Relaxed crystal structures

LuTc4P2 (Cmmm), relaxed in r2SCAN:
{"group": "Cmmm", "cell": {"a": 4.025, "b": 13.292, "c": 3.98}, "sites": [["Lu", "2a", 0, 0, 0], ["Tc", "4i", 0, 0.3092, 0], ["Tc", "4j", 0, 0.1817, 0.5], ["P", "4j", 0, 0.4141, 0.5]]}

CaTc4P2 (Cmmm), relaxed in r2SCAN:
{"group": "Cmmm", "cell": {"a": 4.058, "b": 13.571, "c": 4.006}, "sites": [["Ca", "2a", 0, 0, 0], ["Tc", "4i", 0, 0.3049, 0], ["Tc", "4j", 0, 0.1848, 0.5], ["P", "4j", 0, 0.4119, 0.5]]}

CaCu4P2 (R-3m), relaxed in r2SCAN:
{"group": "R-3m", "cell": {"a": 3.995, "c": 22.363}, "sites": [["Ca", "3a", 0, 0, 0], ["Cu", "6c", 0, 0, 0.4312], ["Cu", "6c", 0, 0, 0.1444], ["P", "6c", 0, 0, 0.2492]]}

KCu4P2 (R-3m), relaxed in r2SCAN:
{"group": "R-3m", "cell": {"a": 3.953, "c": 25.618}, "sites": [["K", "3a", 0, 0, 0], ["Cu", "6c", 0, 0, 0.4376], ["Cu", "6c", 0, 0, 0.1445], ["P", "6c", 0, 0, 0.2377]]}

NaCu4P2 (R-3m), relaxed in r2SCAN:
{"group": "R-3m", "cell": {"a": 3.925, "c": 23.578}, "sites": [["Na", "3a", 0, 0, 0], ["Cu", "6c", 0, 0, 0.4296], ["Cu", "6c", 0, 0, 0.1426], ["P", "6c", 0, 0, 0.2441]]}

CsCu4P2 (R-3m), relaxed in r2SCAN:
{"group": "R-3m", "cell": {"a": 3.974, "c": 27.712}, "sites": [["Cs", "3a", 0, 0, 0], ["Cu", "6c", 0, 0, 0.4434], ["Cu", "6c", 0, 0, 0.146], ["P", "6c", 0, 0, 0.232]]}

BaTc4P2 (Cmmm), relaxed in r2SCAN:
{"group": "Cmmm", "cell": {"a": 4.053, "b": 16.181, "c": 3.989}, "sites": [["Ba", "2a", 0, 0, 0], ["Tc", "4i", 0, 0.2952, 0], ["Tc", "4j", 0, 0.1929, 0.5], ["P", "4j", 0, 0.3852, 0.5]]}

CsRu4P2 (Cmmm), relaxed in PBE:
{"group": "Cmmm", "cell": {"a": 3.871, "b": 18.788, "c": 3.857}, "sites": [["Cs", "2a", 0, 0, 0], ["Ru", "4i", 0, 0.2944, 0], ["Ru", "4j", 0, 0.1992, 0.5], ["P", "4j", 0, 0.3741, 0.5]]}

CsPd4P2 (Cmmm), relaxed in PBE:
{"group": "Cmmm", "cell": {"a": 4.24, "b": 17.293, "c": 4.242}, "sites": [["Cs", "2a", 0, 0, 0], ["Pd", "4i", 0, 0.3062, 0], ["Pd", "4j", 0, 0.1944, 0.5], ["P", "4j", 0, 0.3606, 0.5]]}

CsPt4P2 (Cmmm), relaxed in r2SCAN:
{"group": "Cmmm", "cell": {"a": 3.948, "b": 18.767, "c": 3.924}, "sites": [["Cs", "2a", 0, 0, 0], ["Pt", "4i", 0, 0.3108, 0], ["Pt", "4j", 0, 0.1914, 0.5], ["P", "4j", 0, 0.3764, 0.5]]}

KPt4P2 (Cmmm), relaxed in r2SCAN:
{"group": "Cmmm", "cell": {"a": 3.925, "b": 17.437, "c": 3.92}, "sites": [["K", "2a", 0, 0, 0], ["Pt", "4i", 0, 0.3163, 0], ["Pt", "4j", 0, 0.1868, 0.5], ["P", "4j", 0, 0.387, 0.5]]}

CsCu4P2 (Cmmm), relaxed in r2SCAN:
{"group": "Cmmm", "cell": {"a": 3.938, "b": 17.147, "c": 4.01}, "sites": [["Cs", "2a", 0, 0, 0], ["Cu", "4i", 0, 0.3006, 0], ["Cu", "4j", 0, 0.2064, 0.5], ["P", "4j", 0, 0.3609, 0.5]]}

KCu4P2 (Cmmm), relaxed in r2SCAN:
{"group": "Cmmm", "cell": {"a": 3.935, "b": 15.44, "c": 4.015}, "sites": [["K", "2a", 0, 0, 0], ["Cu", "4i", 0, 0.3057, 0], ["Cu", "4j", 0, 0.2017, 0.5], ["P", "4j", 0, 0.372, 0.5]]}
